Relaxed structures: Cmcm TaB(010) on Pm-3m Ti3AlN(100)

8 cells of TaB(010) on 5 of Ti3AlN(100), with [10-1] along [012]; the film is strained by +3.1% and −0.7% in the plane and −0.3% along its normal. The learned potential PET-MAD placed the film on the substrate, for up to three pairs of terminations. DFT then relaxed up to 6 Å on each side of the interface, with the rest of the substrate held and the rest of the film rigid, and the same atoms of each slab alone.

The interface (15 Al, 48 B, 15 N, 48 Ta and 45 Ti atoms), relaxed in r2SCAN+rVV10:
171
Lattice="4.1096 8.2193 0 -8.2193 4.1096 0 0 0 38.4" pbc="T T F"
Ti -2.058 2.057 7.4
Ti -6.167 6.167 7.4
Ti -2.058 6.167 7.4
Ti 2.052 6.167 7.4
Ti -2.058 10.276 7.4
Al 0.002 0.002 7.465
Al -4.108 4.112 7.465
Al 0.002 4.112 7.465
Al -4.108 8.222 7.465
Al 0.002 8.222 7.465
Ti -4.111 2.054 9.418
N -2.054 2.055 9.407
Ti -0.001 2.054 9.418
Ti -6.163 4.11 9.42
Ti -2.054 4.11 9.42
Ti 2.056 4.11 9.42
N -6.163 6.164 9.407
Ti -4.111 6.164 9.418
N -2.054 6.164 9.407
Ti -0.001 6.164 9.418
N 2.056 6.164 9.407
Ti -2.054 8.219 9.42
Ti 2.056 8.219 9.42
Ti -4.111 10.274 9.418
N -2.054 10.274 9.407
Ti -2.053 2.056 11.458
Al -8.217 4.111 11.478
Al -4.107 4.111 11.478
Al 0.002 4.111 11.478
Ti -6.163 6.166 11.458
Ti -2.053 6.166 11.458
Ti 2.057 6.166 11.458
Al -4.107 8.22 11.478
Al 0.002 8.22 11.478
Ti -2.053 10.275 11.458
Ti 0.006 2.049 13.508
Ti -4.106 2.052 13.499
N -2.051 2.056 13.502
Ti -6.147 4.115 13.51
Ti -2.054 4.112 13.527
Ti 2.042 4.109 13.509
N -6.163 6.167 13.523
Ti -4.112 6.176 13.506
N -2.055 6.167 13.501
Ti 0 6.171 13.499
N 2.056 6.165 13.505
Ti -2.055 8.223 13.493
Ti 2.059 8.219 13.494
Ti -4.108 10.276 13.521
N -2.052 10.278 13.505
Ti -2.04 2.05 15.55
Ti -2.066 6.175 15.548
Al 0.002 8.222 15.499
Al -0.005 0.004 15.576
Al -4.106 4.098 15.579
Al -0.001 4.128 15.579
Ti -6.163 6.168 15.574
Ti 2.066 6.166 15.556
Al -4.101 8.222 15.575
Ti -2.063 10.277 15.556
N -6.163 6.169 17.54
N -2.219 2.144 17.586
N -1.887 6.085 17.583
N 2.146 6.342 17.59
N -2.142 10.106 17.591
Ti 0.127 6.291 17.698
Ti -1.964 8.097 17.711
Ti 1.967 8.35 17.71
Ti -0.124 10.151 17.696
Ti -0.047 1.795 17.767
Ti -5.884 4.069 17.767
Ti -2.058 4.115 17.803
Ti 1.781 4.16 17.767
Ti -4.06 6.434 17.767
Ti -4.107 10.281 17.816
B -6.162 6.169 19.084
B 0.002 8.224 19.281
B -0.993 0.954 19.668
B -5.055 3.122 19.654
B 0.949 5.107 19.654
B -3.113 7.275 19.668
B -2.053 4.115 19.907
B -4.107 10.279 19.91
Ta -2.971 2.041 20.09
Ta -1.134 6.189 20.092
Ta 2.037 7.085 20.096
Ta -2.033 9.364 20.095
Ta -0.001 3.121 20.165
Ta -7.223 4.112 20.158
Ta -4.104 5.109 20.165
Ta -5.101 8.227 20.158
Ta 0.002 8.225 21.945
Ta -1.024 1.022 22.008
Ta -5.123 3.086 22.006
Ta 1.017 5.144 22.007
Ta -6.162 6.17 21.989
Ta -3.082 7.208 22.008
Ta -2.053 4.115 22.098
Ta -4.107 10.28 22.098
B -3.084 2.046 22.686
B 0.002 3.077 22.695
B -7.179 4.111 22.699
B -4.108 5.153 22.695
B -1.021 6.184 22.686
B 2.046 7.203 22.683
B -5.145 8.229 22.699
B -2.041 9.246 22.683
B 0.52 1.545 23.798
B -3.605 3.597 23.835
B -0.501 4.634 23.835
B 2.555 5.656 23.829
B -4.626 6.686 23.798
B -1.528 7.714 23.787
B 1.532 8.736 23.787
B -2.551 10.794 23.829
Ta -1.54 2.567 24.523
Ta 1.543 3.599 24.516
Ta -5.648 4.632 24.516
Ta -2.566 5.663 24.523
Ta 0.511 6.692 24.515
Ta 3.594 7.715 24.523
Ta -3.59 8.735 24.523
Ta -0.506 9.758 24.515
Ta 0.516 1.547 26.322
Ta -3.594 3.602 26.322
Ta -0.512 4.629 26.322
Ta 2.57 5.657 26.322
Ta -4.621 6.684 26.322
Ta -1.539 7.711 26.322
Ta 1.543 8.739 26.322
Ta -2.567 10.794 26.322
B -1.539 2.574 27.015
B 1.543 3.601 27.015
B -5.649 4.629 27.015
B -2.566 5.656 27.015
B 0.516 6.684 27.015
B 3.598 7.711 27.015
B -3.594 8.738 27.015
B -0.512 9.766 27.015
B -1.024 1.032 28.132
B -5.134 3.087 28.132
B -2.052 4.114 28.132
B 1.03 5.142 28.132
B -6.161 6.169 28.132
B -3.079 7.196 28.132
B 0.003 8.224 28.132
B -4.106 10.279 28.132
Ta -3.079 2.058 28.782
Ta 0.003 3.086 28.782
Ta -7.189 4.113 28.782
Ta -4.107 5.141 28.782
Ta -1.024 6.168 28.782
Ta 2.058 7.195 28.782
Ta -5.134 8.223 28.782
Ta -2.052 9.25 28.782
Ta -1.023 1.032 30.687
Ta -5.133 3.087 30.687
Ta -2.05 4.114 30.687
Ta 1.032 5.142 30.687
Ta -6.16 6.169 30.687
Ta -3.078 7.197 30.687
Ta 0.005 8.224 30.687
Ta -4.105 10.279 30.687
B -3.078 2.06 31.054
B 0.004 3.087 31.054
B -7.188 4.115 31.054
B -4.106 5.142 31.054
B -1.023 6.17 31.054
B 2.059 7.197 31.054
B -5.133 8.225 31.054
B -2.051 9.252 31.054

The strained slab of Cmcm TaB(010) alone (48 B and 48 Ta atoms), relaxed in r2SCAN+rVV10:
96
Lattice="4.1096 8.2193 0 -8.2193 4.1096 0 0 0 25.6" pbc="T T F"
B -1.026 1.033 7.078
B -5.136 3.088 7.078
B -2.054 4.116 7.078
B 1.029 5.143 7.078
B -6.163 6.17 7.078
B -3.081 7.198 7.078
B 0.001 8.225 7.078
B -4.108 10.28 7.078
Ta -3.081 2.061 7.518
Ta 0.001 3.088 7.518
Ta -7.191 4.116 7.518
Ta -4.108 5.143 7.518
Ta -1.026 6.17 7.518
Ta 2.056 7.198 7.518
Ta -5.136 8.225 7.518
Ta -2.053 9.253 7.518
Ta -1.026 1.033 9.43
Ta -5.136 3.088 9.43
Ta -2.054 4.116 9.43
Ta 1.029 5.143 9.43
Ta -6.163 6.17 9.43
Ta -3.081 7.198 9.43
Ta 0.001 8.225 9.43
Ta -4.108 10.28 9.43
B -3.081 2.061 10.05
B 0.001 3.088 10.05
B -7.191 4.115 10.05
B -4.108 5.143 10.05
B -1.026 6.17 10.05
B 2.056 7.198 10.05
B -5.136 8.225 10.05
B -2.054 9.253 10.05
B 0.515 1.548 11.214
B -3.595 3.603 11.214
B -0.513 4.63 11.214
B 2.57 5.657 11.214
B -4.622 6.685 11.214
B -1.54 7.712 11.214
B 1.542 8.74 11.214
B -2.567 10.794 11.214
Ta -1.54 2.575 11.9
Ta 1.542 3.602 11.9
Ta -5.65 4.63 11.9
Ta -2.567 5.657 11.9
Ta 0.515 6.685 11.9
Ta 3.597 7.712 11.9
Ta -3.595 8.739 11.9
Ta -0.513 9.767 11.9
Ta 0.515 1.548 13.706
Ta -3.595 3.603 13.706
Ta -0.513 4.63 13.706
Ta 2.57 5.657 13.706
Ta -4.622 6.685 13.706
Ta -1.54 7.712 13.706
Ta 1.542 8.74 13.706
Ta -2.568 10.794 13.706
B -1.54 2.575 14.4
B 1.542 3.602 14.4
B -5.65 4.629 14.4
B -2.567 5.657 14.4
B 0.515 6.684 14.4
B 3.597 7.712 14.4
B -3.595 8.739 14.4
B -0.512 9.767 14.4
B -1.025 1.033 15.516
B -5.135 3.087 15.516
B -2.053 4.115 15.516
B 1.03 5.142 15.516
B -6.162 6.17 15.516
B -3.08 7.197 15.516
B 0.002 8.225 15.516
B -4.107 10.279 15.516
Ta -3.08 2.059 16.166
Ta 0.002 3.086 16.166
Ta -7.19 4.114 16.166
Ta -4.108 5.141 16.166
Ta -1.026 6.169 16.166
Ta 2.057 7.196 16.166
Ta -5.135 8.224 16.166
Ta -2.053 9.251 16.166
Ta -1.024 1.033 18.072
Ta -5.133 3.088 18.072
Ta -2.051 4.115 18.072
Ta 1.031 5.143 18.072
Ta -6.161 6.17 18.072
Ta -3.079 7.197 18.072
Ta 0.004 8.225 18.072
Ta -4.106 10.28 18.072
B -3.079 2.061 18.439
B 0.003 3.088 18.439
B -7.189 4.116 18.439
B -4.107 5.143 18.439
B -1.024 6.17 18.439
B 2.058 7.198 18.439
B -5.134 8.225 18.439
B -2.052 9.253 18.439

The interface (15 Al, 48 B, 15 N, 48 Ta and 45 Ti atoms), relaxed in r2SCAN+rVV10:
171
Lattice="4.1096 8.2193 0 -8.2193 4.1096 0 0 0 38.4" pbc="T T F"
N -2.056 2.054 7.358
N -6.165 6.164 7.358
N -2.056 6.164 7.358
N 2.054 6.164 7.358
N -2.056 10.274 7.358
Ti -4.113 2.057 7.691
Ti -0.003 2.057 7.691
Ti -6.168 4.109 7.694
Ti -2.058 4.109 7.694
Ti 2.051 4.109 7.694
Ti -4.113 6.167 7.691
Ti -0.003 6.167 7.691
Ti -2.058 8.219 7.694
Ti 2.051 8.219 7.694
Ti -4.113 10.276 7.691
Al -0.001 0.002 9.55
Ti -2.057 2.058 9.558
Al -4.111 4.112 9.55
Al -0.001 4.112 9.55
Ti -6.167 6.167 9.558
Ti -2.057 6.167 9.558
Ti 2.052 6.167 9.558
Al -4.111 8.221 9.55
Al -0.001 8.221 9.55
Ti -2.057 10.277 9.558
N -2.058 2.055 11.609
Ti -0.005 2.052 11.607
Ti -6.165 4.111 11.607
Ti -2.056 4.111 11.607
Ti 2.054 4.111 11.607
N -6.168 6.165 11.609
Ti -4.115 6.162 11.607
N -2.058 6.165 11.609
Ti -0.005 6.162 11.607
N 2.051 6.165 11.609
Ti -2.056 8.22 11.607
Ti 2.054 8.22 11.607
Ti -4.115 10.272 11.607
N -2.058 10.275 11.609
Ti -0.005 10.272 11.607
Ti -2.094 2.017 13.659
Al -4.111 4.104 13.663
Al -0.004 4.114 13.662
Ti -6.169 6.159 13.669
Ti -2.02 6.199 13.659
Ti 2.015 6.197 13.656
Al -4.106 8.219 13.661
Al -0.003 8.219 13.684
Al 4.101 8.219 13.662
Ti -2.019 10.244 13.656
Ti -2.057 4.109 15.639
Ti -4.112 10.274 15.643
N -2.059 2.038 15.74
Ti -0.006 2.122 15.679
Ti -6.232 4.108 15.686
Ti -4.111 6.101 15.678
N -2.058 6.181 15.739
N 2.037 6.168 15.73
Ti -6.105 8.223 15.672
N -2.042 10.271 15.729
Ti -4.101 2.062 15.79
N -6.168 6.165 15.779
Ti -0.015 6.159 15.788
Ti -2.063 8.229 15.784
Ti 2.06 8.209 15.787
Ti -1.707 2.19 17.82
Al -4.032 3.9 17.833
Al -0.084 4.32 17.831
Ti 2.191 5.816 17.805
Ti -2.409 6.028 17.82
Ti -6.151 6.189 17.841
Al 3.891 8.123 17.843
Al -3.897 8.312 17.84
Ti -2.195 10.615 17.806
Al -0.004 8.218 17.851
B -2.057 4.11 19.405
B -4.112 10.274 19.412
B -1.025 1.064 19.701
B -5.175 3.087 19.711
B 1.063 5.132 19.71
B -3.088 7.155 19.701
B -0.002 8.219 19.92
B -6.166 6.165 19.96
Ta -3.163 2.061 20.16
Ta 0.008 3.053 20.23
Ta -7.167 4.123 20.237
Ta -4.121 5.164 20.232
Ta -0.951 6.158 20.159
Ta 2.059 7.264 20.165
Ta -5.163 8.208 20.238
Ta -2.063 9.173 20.166
Ta -2.057 4.109 22.023
Ta -4.112 10.275 22.023
Ta -1.028 1.031 22.071
Ta -5.15 3.084 22.07
Ta 1.037 5.134 22.07
Ta -3.086 7.188 22.072
Ta -0.002 8.219 22.129
Ta -6.166 6.165 22.165
B -3.079 2.059 22.735
B -0.011 3.09 22.742
B -7.202 4.101 22.75
B -4.103 5.129 22.743
B -1.035 6.16 22.735
B 2.057 7.188 22.732
B -2.061 9.25 22.732
B -5.131 8.228 22.75
B 0.497 1.535 23.902
B -3.59 3.594 23.859
B -0.524 4.626 23.859
B 2.571 5.655 23.858
B -4.611 6.686 23.902
B -1.555 7.71 23.889
B 1.55 8.729 23.889
B -2.575 10.785 23.858
Ta -1.547 2.571 24.573
Ta 1.535 3.604 24.584
Ta -5.65 4.616 24.584
Ta -2.567 5.649 24.573
Ta 0.509 6.676 24.579
Ta 3.593 7.7 24.577
Ta -3.597 8.739 24.577
Ta -0.514 9.763 24.579
Ta 0.511 1.542 26.379
Ta -3.598 3.596 26.379
Ta -0.516 4.624 26.379
Ta 2.566 5.651 26.379
Ta -4.626 6.679 26.379
Ta -1.543 7.706 26.379
Ta 1.539 8.733 26.379
Ta -2.571 10.788 26.379
B -1.543 2.568 27.073
B 1.539 3.596 27.073
B -5.653 4.623 27.073
B -2.571 5.651 27.073
B 0.512 6.678 27.073
B 3.594 7.706 27.073
B -3.598 8.733 27.073
B -0.516 9.76 27.073
B -1.029 1.026 28.189
B -5.138 3.081 28.189
B -2.056 4.109 28.189
B 1.026 5.136 28.189
B -6.166 6.164 28.189
B -3.083 7.191 28.189
B -0.001 8.218 28.189
B -4.111 10.273 28.189
Ta -3.084 2.053 28.84
Ta -0.001 3.08 28.84
Ta -7.193 4.108 28.84
Ta -4.111 5.135 28.84
Ta -1.029 6.163 28.84
Ta 2.054 7.19 28.84
Ta -5.138 8.217 28.84
Ta -2.056 9.245 28.84
Ta -1.027 1.027 30.745
Ta -5.137 3.082 30.745
Ta -2.054 4.109 30.745
Ta 1.028 5.136 30.745
Ta -6.164 6.164 30.745
Ta -3.082 7.191 30.745
Ta 0 8.219 30.745
Ta -4.109 10.274 30.745
B -3.082 2.055 31.112
B 0 3.082 31.112
B -7.192 4.109 31.112
B -4.11 5.137 31.112
B -1.028 6.164 31.112
B 2.055 7.192 31.112
B -5.137 8.219 31.112
B -2.055 9.246 31.112

The interface (15 Al, 48 B, 15 N, 48 Ta and 45 Ti atoms), relaxed in r2SCAN+rVV10:
171
Lattice="4.1096 8.2193 0 -8.2193 4.1096 0 0 0 38.4" pbc="T T F"
N -2.056 2.054 7.499
N -6.165 6.164 7.499
N -2.056 6.164 7.499
N 2.054 6.164 7.499
N -2.056 10.274 7.499
Ti -4.113 2.057 7.832
Ti -0.003 2.057 7.832
Ti -6.168 4.109 7.835
Ti -2.058 4.109 7.835
Ti 2.051 4.109 7.835
Ti -4.113 6.167 7.832
Ti -0.003 6.167 7.832
Ti -2.058 8.219 7.835
Ti 2.051 8.219 7.835
Ti -4.113 10.276 7.832
Al -0.001 0.002 9.691
Ti -2.057 2.058 9.699
Al -4.111 4.112 9.691
Al -0.001 4.112 9.691
Ti -6.167 6.167 9.699
Ti -2.057 6.167 9.699
Ti 2.052 6.167 9.699
Al -4.111 8.221 9.691
Al -0.001 8.221 9.691
Ti -2.057 10.277 9.699
Ti -0.005 2.052 11.748
Ti -6.165 4.111 11.748
Ti -2.056 4.111 11.748
Ti 2.054 4.111 11.748
Ti -4.115 6.162 11.748
Ti -0.005 6.162 11.748
Ti -2.056 8.22 11.748
Ti 2.054 8.22 11.748
Ti -4.115 10.272 11.748
Ti -0.005 10.272 11.748
N -2.058 2.055 11.75
N -6.168 6.165 11.75
N -2.058 6.165 11.75
N 2.051 6.165 11.75
N -2.058 10.275 11.75
Al -4.114 8.211 13.724
Al 0.005 0.012 13.794
Ti -2.077 2.007 13.793
Al -4.103 4.112 13.797
Al -0.006 4.112 13.792
Ti -6.233 6.091 13.816
Ti -1.984 6.093 13.812
Ti 1.982 6.283 13.812
Al 0.002 8.221 13.788
Ti -1.934 10.341 13.812
Ti -4.039 6.168 15.636
Ti -6.168 8.185 15.611
Ti -2.075 8.287 15.599
Ti -4.146 10.249 15.578
N -2.038 2.037 15.766
Ti 0.051 2.297 15.945
Ti -2.256 4.157 15.922
N -6.103 6.149 15.942
N 2.038 6.124 15.945
N -2.002 6.231 15.948
N -2.099 10.321 15.945
Ti -6.176 4.119 15.988
Ti 0.019 6.271 15.989
Ti -0.021 9.94 16.023
Ti 2.426 8.176 16.063
Al -4.104 8.236 17.279
Ti -2.07 2.128 17.707
Ti 2.061 5.453 18.017
Ti -5.441 6.191 18.011
Ti -2.011 6.957 18.01
Ti -2.814 10.336 18.011
Al -4.294 3.464 18.136
Al -0.668 4.328 18.147
Al 0.172 0.794 18.208
Al 0.745 8.081 18.198
Ta 1.026 3.106 19.884
Ta -6.153 4.147 19.92
Ta -3.043 5.163 19.866
Ta 0.01 6.198 19.922
Ta 3.068 7.24 19.875
Ta -4.1 8.261 19.879
Ta -1.004 9.307 19.871
Ta -2.045 2.092 20.055
B 2.074 5.167 20.608
B -5.12 6.212 20.6
B -2.052 7.24 20.602
B -3.077 10.304 20.601
B 0.027 1.056 20.695
B -4.121 3.129 20.694
B -1.007 4.165 20.698
B 1.027 8.242 20.697
B -0.479 2.618 21.715
B -4.606 4.662 21.676
B -1.536 5.689 21.682
B 1.555 6.716 21.687
B -5.643 7.742 21.657
B -2.554 8.774 21.652
B 0.495 9.787 21.715
B -3.594 11.853 21.682
Ta -2.562 3.64 22.431
Ta 0.534 4.664 22.424
Ta -6.658 5.692 22.419
Ta -3.587 6.715 22.401
Ta -0.517 7.742 22.422
Ta 2.578 8.767 22.432
Ta -4.612 9.8 22.403
Ta -1.542 10.825 22.42
Ta -0.504 2.607 24.239
Ta -4.614 4.666 24.233
Ta -1.533 5.691 24.233
Ta 1.551 6.716 24.233
Ta -5.638 7.746 24.227
Ta -2.562 8.771 24.227
Ta 0.522 9.8 24.239
Ta -3.586 11.852 24.234
B -2.559 3.635 24.953
B 0.523 4.662 24.953
B -6.669 5.69 24.953
B -3.587 6.717 24.953
B -0.505 7.745 24.953
B 2.578 8.772 24.953
B -4.614 9.799 24.953
B -1.532 10.827 24.953
B -2.046 2.094 26.021
B 1.037 3.122 26.021
B -6.155 4.149 26.021
B -3.073 5.176 26.021
B 0.009 6.204 26.021
B 3.091 7.231 26.021
B -4.1 8.259 26.021
B -1.018 9.286 26.021
Ta 0.009 1.068 26.731
Ta -4.1 3.122 26.731
Ta -1.018 4.15 26.731
Ta 2.064 5.177 26.731
Ta -5.128 6.205 26.731
Ta -2.046 7.232 26.731
Ta 1.037 8.259 26.731
Ta -3.073 10.314 26.731
Ta -2.045 2.094 28.531
Ta 1.037 3.121 28.531
Ta -6.155 4.149 28.531
Ta -3.072 5.176 28.531
Ta 0.01 6.204 28.531
Ta 3.092 7.231 28.531
Ta -4.1 8.258 28.531
Ta -1.018 9.286 28.531
B 0.008 1.069 29.263
B -4.101 3.124 29.263
B -1.019 4.151 29.263
B 2.063 5.178 29.263
B -5.129 6.206 29.263
B -2.047 7.233 29.263
B 1.036 8.261 29.263
B -3.074 10.316 29.263
B -0.504 2.606 30.28
B -4.614 4.661 30.28
B -1.532 5.689 30.28
B 1.55 6.716 30.28
B -5.641 7.744 30.28
B -2.559 8.771 30.28
B 0.523 9.798 30.28
B -3.587 11.853 30.28
Ta -2.559 3.634 30.991
Ta 0.523 4.662 30.991
Ta -6.668 5.689 30.991
Ta -3.586 6.716 30.991
Ta -0.504 7.744 30.991
Ta 2.578 8.771 30.991
Ta -4.614 9.799 30.991
Ta -1.531 10.826 30.991

The strained slab of Cmcm TaB(010) alone (48 B and 48 Ta atoms), relaxed in r2SCAN+rVV10:
96
Lattice="4.1096 8.2193 0 -8.2193 4.1096 0 0 0 25.6" pbc="T T F"
Ta -2.063 2.156 7.251
Ta 1.019 3.182 7.251
Ta -6.175 4.211 7.251
Ta -3.09 5.238 7.251
Ta -0.01 6.265 7.251
Ta 3.074 7.292 7.251
Ta -4.119 8.321 7.251
Ta -1.036 9.347 7.251
B -0.009 1.128 7.97
B -4.119 3.183 7.969
B -1.036 4.21 7.97
B 2.046 5.238 7.97
B -5.146 6.265 7.97
B -2.064 7.293 7.97
B 1.019 8.32 7.969
B -3.091 10.375 7.97
B -0.522 2.669 8.977
B -4.632 4.724 8.976
B -1.55 5.752 8.977
B 1.532 6.779 8.976
B -5.66 7.806 8.977
B -2.577 8.834 8.977
B 0.505 9.861 8.976
B -3.605 11.916 8.977
Ta -2.578 3.697 9.722
Ta 0.505 4.724 9.722
Ta -6.687 5.752 9.723
Ta -3.605 6.779 9.722
Ta -0.523 7.806 9.723
Ta 2.56 8.834 9.722
Ta -4.632 9.861 9.723
Ta -1.55 10.889 9.722
Ta -0.522 2.669 11.563
Ta -4.632 4.724 11.563
Ta -1.55 5.752 11.563
Ta 1.532 6.779 11.563
Ta -5.659 7.806 11.563
Ta -2.577 8.834 11.563
Ta 0.505 9.861 11.563
Ta -3.605 11.916 11.563
B -2.577 3.696 12.269
B 0.505 4.724 12.269
B -6.687 5.751 12.269
B -3.605 6.779 12.269
B -0.523 7.806 12.269
B 2.56 8.834 12.269
B -4.632 9.861 12.269
B -1.55 10.888 12.269
B -2.063 2.156 13.337
B 1.019 3.183 13.337
B -6.173 4.211 13.337
B -3.091 5.238 13.337
B -0.009 6.265 13.337
B 3.074 7.293 13.337
B -4.118 8.32 13.337
B -1.036 9.348 13.337
Ta -0.009 1.129 14.046
Ta -4.118 3.184 14.046
Ta -1.036 4.211 14.046
Ta 2.046 5.239 14.046
Ta -5.146 6.266 14.046
Ta -2.064 7.294 14.046
Ta 1.018 8.321 14.046
Ta -3.091 10.376 14.046
Ta -2.063 2.156 15.846
Ta 1.019 3.183 15.846
Ta -6.173 4.21 15.846
Ta -3.09 5.238 15.846
Ta -0.008 6.265 15.846
Ta 3.074 7.293 15.846
Ta -4.118 8.32 15.846
Ta -1.036 9.347 15.846
B -0.01 1.131 16.578
B -4.119 3.185 16.578
B -1.037 4.213 16.578
B 2.045 5.24 16.578
B -5.147 6.268 16.578
B -2.064 7.295 16.578
B 1.018 8.322 16.578
B -3.092 10.377 16.578
B -0.522 2.668 17.596
B -4.632 4.723 17.596
B -1.55 5.75 17.596
B 1.532 6.778 17.596
B -5.66 7.805 17.596
B -2.577 8.832 17.596
B 0.505 9.86 17.596
B -3.605 11.915 17.596
Ta -2.577 3.696 18.307
Ta 0.505 4.723 18.307
Ta -6.686 5.751 18.307
Ta -3.604 6.778 18.307
Ta -0.522 7.806 18.307
Ta 2.56 8.833 18.307
Ta -4.632 9.86 18.307
Ta -1.549 10.888 18.307
